Relaxed structures from a DFT study of RuCp2 adsorbed on amorphous SiO2 with 2.1 OSiMe3 and 2.1 OH per nm²

They can include metastable forms and reference structures, such as a clean host or a free molecule. Learned potentials proposed many of the starting structures, and made any amorphous part.

A slab (C19H46O60RuSi32), relaxed in r2SCAN+rVV10 with the first 34 atoms held:
158
Lattice="12.0481 0 0 -0.1842 12.0409 0 0 0 35" pbc="T T F"
H 6.495 8.504 5
H 1.397 2.37 5.221
H 5.891 4.253 5.189
H 11.44 11.547 5.236
O 0.269 11.591 5.618
O 0.771 2.226 5.933
O 8.161 3.645 6.092
H 10.633 4.226 6.212
Si 6.606 3.958 6.436
Si 6.571 8.685 6.449
Si 0.771 0.764 6.654
O 7.192 10.182 6.744
H 2.94 4.14 6.884
Si 9.444 3.98 7.027
O 5.941 2.668 7.147
O 7.549 7.546 7.092
O 5.076 8.57 7.086
O 2.237 0.405 7.21
O 6.488 5.182 7.481
O 9.145 0.083 7.704
O 11.695 0.874 7.784
O 9.067 5.368 7.81
O 3.884 10.753 7.875
O 9.703 2.679 7.951
Si 7.654 6.183 7.968
Si 7.948 10.878 8
Si 3.326 0.06 8.346
Si 10.2 1.178 8.301
Si 4.285 9.267 8.312
O 8.806 9.659 8.647
O 2.967 8.441 8.835
O 6.863 11.426 9.101
O 5.329 9.28 9.562
O 2.308 11.819 9.685
Si 3.014 4.295 8.328
O 3.029 5.892 8.44
O 4.473 1.162 8.662
Si 5.364 2.515 8.665
O 4.38 3.742 8.991
O 1.803 3.601 9.154
O 7.332 6.412 9.54
Si 2.854 7.013 9.557
O 6.536 2.633 9.794
O 10.325 1.083 9.908
O 1.403 6.77 10.24
Si 9.201 9.476 10.215
O 11.731 3.244 10.548
O 10.683 10.012 10.499
O 4.135 7.019 10.567
Si 1.296 3.308 10.668
O 9.009 7.96 10.717
Si 7.098 11.47 10.712
O 9.046 3.162 10.79
Si 10.455 2.339 10.937
Si 4.961 8.392 10.9
Si 7.6 2.445 11.002
Si 7.664 7.085 10.967
Si 2.005 0.288 11.134
O 7.897 0.863 11.093
O 8.186 10.362 11.093
O 1.97 1.922 11.217
O 0.323 11.814 11.363
O 6.406 7.993 11.477
O 1.676 4.574 11.641
Si 1.152 6.121 11.71
O 5.851 11.24 11.721
Si 11.407 10.61 11.813
O 3.964 9.234 11.85
O 7.934 6.059 12.185
O 11.68 6.179 12.277
O 2.752 11.612 12.258
O 10.73 1.825 12.435
O 0.224 9.36 12.367
O 7.104 2.836 12.504
O 1.946 7.176 12.674
Si 3.361 10.266 12.939
O 10.365 11.264 12.884
Si 1.153 8.45 13.337
Si 5.953 11.251 13.371
Si 10.276 0.714 13.522
Si 8.226 6.464 13.743
Si 7.332 1.881 13.812
Si 11.234 6.536 13.822
O 9.724 7.08 13.819
O 6.193 0.743 13.856
O 8.737 1.089 13.857
O 2.285 9.471 13.864
H 7.242 9.462 13.871
O 4.55 10.68 13.935
O 7.205 10.436 13.956
O 7.214 7.67 14.18
H 4.5 7.716 14.434
O 0.14 7.755 14.39
H 1.599 11.878 14.565
O 11.434 5.236 14.722
H 7.657 4.419 14.762
O 8.16 5.25 14.779
O 11.112 0.86 14.885
H 6.75 7.577 15.036
O 7.116 2.816 15.12
H 10.839 9.803 15.112
H 5.327 5.32 15.353
C 4.274 7.299 15.403
H 1.246 3.014 15.511
C 1.437 11.972 15.639
H 2.123 4.523 15.799
H 4.567 1.143 15.874
C 4.712 6.027 15.891
H 2.07 0.876 15.954
Si 11.671 11.973 16.049
C 10.861 10.299 16.082
H 1.984 11.164 16.13
H 4.212 2.842 16.195
H 10.245 2.849 16.239
C 1.342 3.866 16.19
H 7.412 9.528 16.172
Si 11.777 4.786 16.279
H 2.981 8.865 16.33
C 3.457 7.9 16.407
H 9.825 10.408 16.418
H 7.158 12.006 16.434
C 4.772 1.973 16.552
Si 6.595 2.327 16.649
H 9.441 4.348 16.71
C 10.345 3.753 16.843
H 11.365 9.629 16.784
H 8.337 7.091 16.912
H 8.643 1.018 16.987
H 0.634 6.985 16.976
C 7.575 0.808 17.089
C 7.142 8.986 17.066
H 1.677 3.494 17.162
C 4.16 5.844 17.197
Ru 5.455 7.591 17.232
C 11.906 6.312 17.342
H 6.755 4.697 17.389
H 10.96 6.862 17.35
H 4.378 1.71 17.539
C 3.386 7.001 17.514
C 7.633 7.7 17.46
C 11.657 0.714 17.728
H 0.058 1.706 17.77
C 6.928 3.716 17.839
H 4.295 4.979 17.827
H 10.426 3.463 17.893
H 10.617 0.793 18.049
H 7.393 0.495 18.12
C 6.242 9.441 18.075
H 5.701 10.375 18.064
H 7.954 3.69 18.206
H 0.094 6.047 18.377
H 2.842 7.166 18.431
H 0.129 0.083 18.456
H 6.262 3.628 18.702
C 7.039 7.367 18.715
C 6.18 8.443 19.095
H 7.21 6.461 19.275
H 5.584 8.49 19.994

A slab (C19H46O60RuSi32), relaxed in r2SCAN+rVV10 with the first 34 atoms held:
158
Lattice="12.0481 0 0 -0.1842 12.0409 0 0 0 35" pbc="T T F"
H 6.495 8.504 5
H 1.397 2.37 5.221
H 5.891 4.253 5.189
H 11.44 11.547 5.236
O 0.269 11.591 5.618
O 0.771 2.226 5.933
O 8.161 3.645 6.092
H 10.633 4.226 6.212
Si 6.606 3.958 6.436
Si 6.571 8.685 6.449
Si 0.771 0.764 6.654
O 7.192 10.182 6.744
H 2.94 4.14 6.884
Si 9.444 3.98 7.027
O 5.941 2.668 7.147
O 7.549 7.546 7.092
O 5.076 8.57 7.086
O 2.237 0.405 7.21
O 6.488 5.182 7.481
O 9.145 0.083 7.704
O 11.695 0.874 7.784
O 9.067 5.368 7.81
O 3.884 10.753 7.875
O 9.703 2.679 7.951
Si 7.654 6.183 7.968
Si 7.948 10.878 8
Si 3.326 0.06 8.346
Si 10.2 1.178 8.301
Si 4.285 9.267 8.312
O 8.806 9.659 8.647
O 2.967 8.441 8.835
O 6.863 11.426 9.101
O 5.329 9.28 9.562
O 2.308 11.819 9.685
Si 3.011 4.297 8.33
O 3.009 5.893 8.454
O 4.473 1.164 8.662
Si 5.364 2.518 8.668
O 4.382 3.748 8.987
O 1.805 3.595 9.159
O 7.321 6.433 9.53
Si 2.848 7.018 9.572
O 6.528 2.628 9.812
O 10.328 1.085 9.907
Si 9.205 9.475 10.212
O 1.407 6.782 10.279
O 10.687 10.015 10.486
O 11.737 3.244 10.558
O 4.141 7.019 10.568
Si 1.304 3.311 10.677
O 9.006 7.967 10.72
Si 7.102 11.48 10.699
O 9.045 3.165 10.78
Si 10.454 2.346 10.933
Si 4.965 8.391 10.905
Si 7.604 2.446 11.014
Si 7.664 7.08 10.965
Si 2.012 0.289 11.14
O 7.908 0.861 11.093
O 8.193 10.372 11.103
O 1.978 1.922 11.221
O 0.324 11.823 11.372
O 6.412 7.996 11.49
O 1.687 4.574 11.648
Si 1.159 6.12 11.748
O 5.844 11.242 11.687
O 3.959 9.235 11.845
Si 11.417 10.606 11.801
O 7.951 6.017 12.133
O 11.692 6.153 12.331
O 0.243 9.363 12.344
O 2.762 11.615 12.266
O 10.713 1.827 12.432
O 7.139 2.808 12.531
O 1.943 7.18 12.716
Si 3.359 10.26 12.942
O 10.336 11.245 12.859
Si 5.946 11.229 13.329
Si 1.146 8.462 13.354
H 8.01 10.361 13.407
Si 10.303 0.705 13.516
Si 8.233 6.363 13.717
O 6.207 0.707 13.831
Si 7.352 1.844 13.836
O 9.698 7.073 13.799
O 7.155 10.268 13.848
O 8.75 1.015 13.883
Si 11.217 6.551 13.862
O 2.274 9.494 13.877
O 4.573 10.648 13.928
H 7.072 8.292 14.082
O 7.113 7.355 14.316
O 0.097 7.81 14.394
O 8.346 5.036 14.599
O 11.197 0.814 14.839
H 7.676 4.359 14.769
O 11.435 5.3 14.824
H 4.51 8.013 14.883
O 7.099 2.726 15.163
H 10.669 9.696 15.247
H 4.158 1.609 15.382
H 1.465 11.059 15.464
H 5.162 5.511 15.564
H 4.114 3.348 15.702
C 4.205 7.513 15.788
H 0.962 2.991 15.936
H 9.262 10.572 15.862
C 10.318 10.349 16.048
C 4.408 2.38 16.113
H 1.955 4.432 16.194
C 4.555 6.18 16.156
Si 11.299 11.925 16.197
H 1.8 0.552 16.33
C 1.082 11.639 16.304
H 9.846 3.229 16.417
Si 11.618 4.959 16.44
Si 6.213 2.321 16.545
H 7.27 9.461 16.519
H 5.985 11.87 16.532
C 1.081 3.885 16.554
C 3.41 8.068 16.837
H 2.991 9.064 16.848
H 8.124 6.942 16.901
H 7.772 0.428 16.978
H 3.796 2.208 17.004
C 10.088 4.096 17.035
H 9.24 4.779 16.986
H 0.63 7.126 17.041
H 10.363 9.779 16.98
C 6.699 0.605 17.087
H 1.328 11.096 17.221
H 10.923 7.182 17.255
C 3.975 5.907 17.435
C 11.812 6.556 17.378
C 7.098 8.865 17.401
H 6.559 4.591 17.492
H 1.289 3.57 17.58
C 7.555 7.527 17.608
Ru 5.379 7.557 17.622
C 10.937 0.815 17.712
H 9.883 1.093 17.68
C 6.664 3.562 17.844
H 11.52 1.726 17.851
C 3.269 7.076 17.857
H 4.044 4.979 17.981
H 6.458 0.477 18.146
H 10.205 3.762 18.069
H 7.692 3.418 18.181
H 11.928 6.36 18.448
H 11.088 0.182 18.591
C 6.358 9.26 18.559
H 6.008 3.446 18.711
H 5.881 10.215 18.709
H 2.716 7.185 18.777
C 7.095 7.096 18.89
H 7.277 6.131 19.337
C 6.354 8.167 19.478
H 5.88 8.153 20.447

A slab (C19H46O60RuSi32), relaxed in r2SCAN+rVV10 with the first 34 atoms held:
158
Lattice="12.0481 0 0 -0.1842 12.0409 0 0 0 35" pbc="T T F"
H 6.495 8.504 5
H 1.397 2.37 5.221
H 5.891 4.253 5.189
H 11.44 11.547 5.236
O 0.269 11.591 5.618
O 0.771 2.226 5.933
O 8.161 3.645 6.092
H 10.633 4.226 6.212
Si 6.606 3.958 6.436
Si 6.571 8.685 6.449
Si 0.771 0.764 6.654
O 7.192 10.182 6.744
H 2.94 4.14 6.884
Si 9.444 3.98 7.027
O 5.941 2.668 7.147
O 7.549 7.546 7.092
O 5.076 8.57 7.086
O 2.237 0.405 7.21
O 6.488 5.182 7.481
O 9.145 0.083 7.704
O 11.695 0.874 7.784
O 9.067 5.368 7.81
O 3.884 10.753 7.875
O 9.703 2.679 7.951
Si 7.654 6.183 7.968
Si 7.948 10.878 8
Si 3.326 0.06 8.346
Si 10.2 1.178 8.301
Si 4.285 9.267 8.312
O 8.806 9.659 8.647
O 2.967 8.441 8.835
O 6.863 11.426 9.101
O 5.329 9.28 9.562
O 2.308 11.819 9.685
Si 3.013 4.298 8.331
O 3.014 5.894 8.456
O 4.472 1.163 8.661
Si 5.364 2.515 8.668
O 4.383 3.746 8.989
O 1.803 3.603 9.161
O 7.317 6.438 9.528
Si 2.851 7.019 9.573
O 6.527 2.615 9.814
O 10.331 1.091 9.906
Si 9.206 9.472 10.21
O 1.411 6.786 10.282
O 10.686 10.018 10.47
O 11.732 3.255 10.556
O 4.143 7.021 10.57
Si 1.299 3.318 10.678
O 9.01 7.963 10.72
Si 7.103 11.475 10.702
O 9.036 3.164 10.79
Si 10.451 2.352 10.931
Si 4.967 8.393 10.907
Si 7.601 2.43 11.018
Si 7.667 7.078 10.963
Si 2.012 0.296 11.137
O 7.929 0.849 11.084
O 8.185 10.356 11.104
O 1.977 1.93 11.219
O 0.323 11.833 11.361
O 6.412 7.989 11.501
O 1.684 4.58 11.653
O 5.852 11.253 11.702
Si 1.159 6.128 11.752
O 3.959 9.242 11.841
Si 11.42 10.611 11.782
O 7.963 6.006 12.119
O 11.692 6.168 12.329
O 0.26 9.37 12.309
O 2.764 11.625 12.263
O 10.716 1.828 12.426
O 7.114 2.765 12.533
O 1.943 7.186 12.723
O 10.331 11.241 12.832
Si 3.358 10.268 12.939
Si 1.146 8.481 13.342
Si 5.953 11.209 13.347
H 7.977 10.257 13.355
Si 10.309 0.697 13.5
Si 8.278 6.282 13.707
O 9.7 7.073 13.798
O 7.144 10.219 13.843
O 6.226 0.675 13.887
O 8.763 1.017 13.891
Si 7.356 1.822 13.854
Si 11.229 6.574 13.863
O 2.269 9.51 13.875
O 4.567 10.647 13.932
H 6.981 8.095 14.141
H 4.364 3.824 14.245
O 7.105 7.168 14.387
O 0.087 7.85 14.38
O 8.516 4.922 14.507
H 7.865 4.233 14.705
O 11.226 0.791 14.806
H 5.357 5.189 14.789
O 11.498 5.342 14.836
C 4.777 4.324 15.126
O 7.136 2.738 15.161
H 10.767 9.69 15.226
H 4.476 7.667 15.518
H 3.939 4.711 15.711
H 9.247 10.475 15.675
H 1.392 11.147 15.713
H 4.434 1.147 15.822
H 0.518 2.716 15.776
H 1.889 3.822 15.867
C 10.288 10.323 15.974
Si 5.832 3.176 16.14
Si 11.165 11.942 16.217
H 3.507 10.054 16.311
C 0.956 3.532 16.356
Si 11.828 4.971 16.421
H 7.856 8.358 16.442
C 4.145 7.92 16.514
C 0.928 11.693 16.538
H 1.637 0.602 16.655
C 4.914 1.647 16.665
H 9.715 3.721 16.723
H 1.473 6.764 16.775
H 6.98 10.887 16.761
C 3.63 9.184 16.936
H 10.264 9.762 16.913
H 5.575 0.923 17.149
C 10.224 4.53 17.25
H 9.553 5.393 17.249
H 9.491 1.107 17.309
H 7.012 5.012 17.293
C 0.547 6.445 17.258
H 11.913 7.3 17.258
H 4.136 1.914 17.386
H 1.198 3.157 17.354
C 7.525 8.803 17.368
H 1.084 11.102 17.444
C 7.053 10.141 17.539
C 10.523 0.864 17.578
C 6.59 4.048 17.592
H 4.499 6.028 17.659
C 4.161 7.052 17.65
H 11.042 1.8 17.791
H 7.391 3.452 18.035
Ru 5.459 8.752 18.038
H 10.38 4.224 18.288
H 0.785 6.213 18.3
C 3.326 9.096 18.329
H 5.846 4.237 18.369
H 10.493 0.273 18.497
C 7.466 8.15 18.637
H 7.755 7.13 18.84
C 3.654 7.778 18.772
H 2.921 9.887 18.941
C 6.699 10.314 18.913
H 6.309 11.215 19.363
C 6.953 9.081 19.592
H 3.532 7.397 19.774
H 6.79 8.891 20.641

A slab (C9H36O60Si32), relaxed in r2SCAN+rVV10 with the first 34 atoms held:
137
Lattice="12.0481 0 0 -0.1842 12.0409 0 0 0 31" pbc="T T F"
H 6.495 8.504 5
H 1.397 2.37 5.221
H 5.891 4.253 5.189
H 11.44 11.547 5.236
O 0.269 11.591 5.618
O 0.771 2.226 5.933
O 8.161 3.645 6.092
H 10.633 4.226 6.212
Si 6.606 3.958 6.436
Si 6.571 8.685 6.449
Si 0.771 0.764 6.654
O 7.192 10.182 6.744
H 2.94 4.14 6.884
Si 9.444 3.98 7.027
O 5.941 2.668 7.147
O 7.549 7.546 7.092
O 5.076 8.57 7.086
O 2.237 0.405 7.21
O 6.488 5.182 7.481
O 9.145 0.083 7.704
O 11.695 0.874 7.784
O 9.067 5.368 7.81
O 3.884 10.753 7.875
O 9.703 2.679 7.951
Si 7.654 6.183 7.968
Si 7.948 10.878 8
Si 3.326 0.06 8.346
Si 10.2 1.178 8.301
Si 4.285 9.267 8.312
O 8.806 9.659 8.647
O 2.967 8.441 8.835
O 6.863 11.426 9.101
O 5.329 9.28 9.562
O 2.308 11.819 9.685
Si 3.013 4.292 8.327
O 3.011 5.89 8.442
O 4.47 1.165 8.661
Si 5.362 2.517 8.662
O 4.383 3.748 8.989
O 1.809 3.584 9.151
O 7.336 6.412 9.543
Si 2.84 7.013 9.557
O 6.543 2.635 9.777
O 10.331 1.084 9.907
O 1.389 6.771 10.244
Si 9.2 9.48 10.217
O 11.742 3.246 10.549
O 10.685 10.004 10.507
O 4.122 7.017 10.566
Si 1.308 3.3 10.668
O 9.003 7.967 10.724
Si 7.099 11.48 10.711
O 9.055 3.172 10.765
Si 10.46 2.346 10.93
Si 4.951 8.39 10.896
Si 7.609 2.457 10.983
Si 7.662 7.088 10.97
Si 2.006 0.279 11.141
O 7.901 0.873 11.088
O 8.183 10.367 11.092
O 1.974 1.913 11.223
O 0.323 11.807 11.369
O 6.389 7.976 11.482
O 1.699 4.571 11.631
Si 1.157 6.112 11.715
O 5.849 11.253 11.714
O 3.962 9.234 11.848
Si 11.393 10.618 11.825
O 7.943 6.075 12.199
O 11.694 6.126 12.315
O 2.747 11.601 12.271
O 10.72 1.842 12.432
O 0.196 9.373 12.419
O 7.11 2.875 12.472
O 1.937 7.183 12.67
Si 3.368 10.258 12.95
O 10.325 11.286 12.861
Si 1.146 8.449 13.355
Si 5.953 11.306 13.364
Si 10.245 0.732 13.513
O 6.145 0.811 13.811
Si 7.306 1.927 13.792
Si 8.202 6.517 13.754
O 8.715 1.144 13.857
Si 11.278 6.466 13.872
O 9.748 6.94 13.909
O 2.297 9.454 13.877
H 7.409 9.633 13.904
O 4.572 10.677 13.928
O 7.247 10.593 13.975
O 7.403 7.901 14.143
O 0.151 7.723 14.409
H 6.488 7.762 14.403
H 7.529 4.484 14.721
O 11.535 5.176 14.778
O 7.722 5.433 14.819
O 11.094 0.849 14.869
H 1.52 11.666 14.871
O 7.08 2.878 15.079
H 10.768 9.713 15.06
H 4.04 2.89 15.349
H 4.36 1.187 15.678
C 1.236 11.776 15.918
H 1.131 2.932 15.952
C 10.55 10.263 15.975
H 9.468 10.42 16.01
C 4.454 2.195 16.084
Si 11.436 11.894 16.096
H 10.034 2.864 16.168
H 1.895 0.645 16.291
H 1.988 4.421 16.357
Si 11.597 4.768 16.388
Si 6.214 2.619 16.503
H 9.196 4.382 16.515
H 1.657 10.929 16.463
C 1.122 3.804 16.611
H 7.129 0.337 16.768
C 10.072 3.78 16.762
H 10.822 9.62 16.816
H 5.822 5.025 16.902
H 3.831 2.261 16.981
H 10.709 6.925 17.212
H 0.424 6.96 17.168
C 7.057 1.226 17.401
C 11.609 6.333 17.402
C 6.268 4.205 17.468
H 1.252 3.456 17.638
C 11.218 0.626 17.741
H 8.068 1.517 17.692
H 7.284 4.498 17.732
H 11.664 1.615 17.848
H 10.015 3.506 17.818
H 10.142 0.716 17.9
H 6.511 0.948 18.305
H 5.699 4.087 18.393
H 11.634 6.103 18.47
H 11.433 12.032 18.537
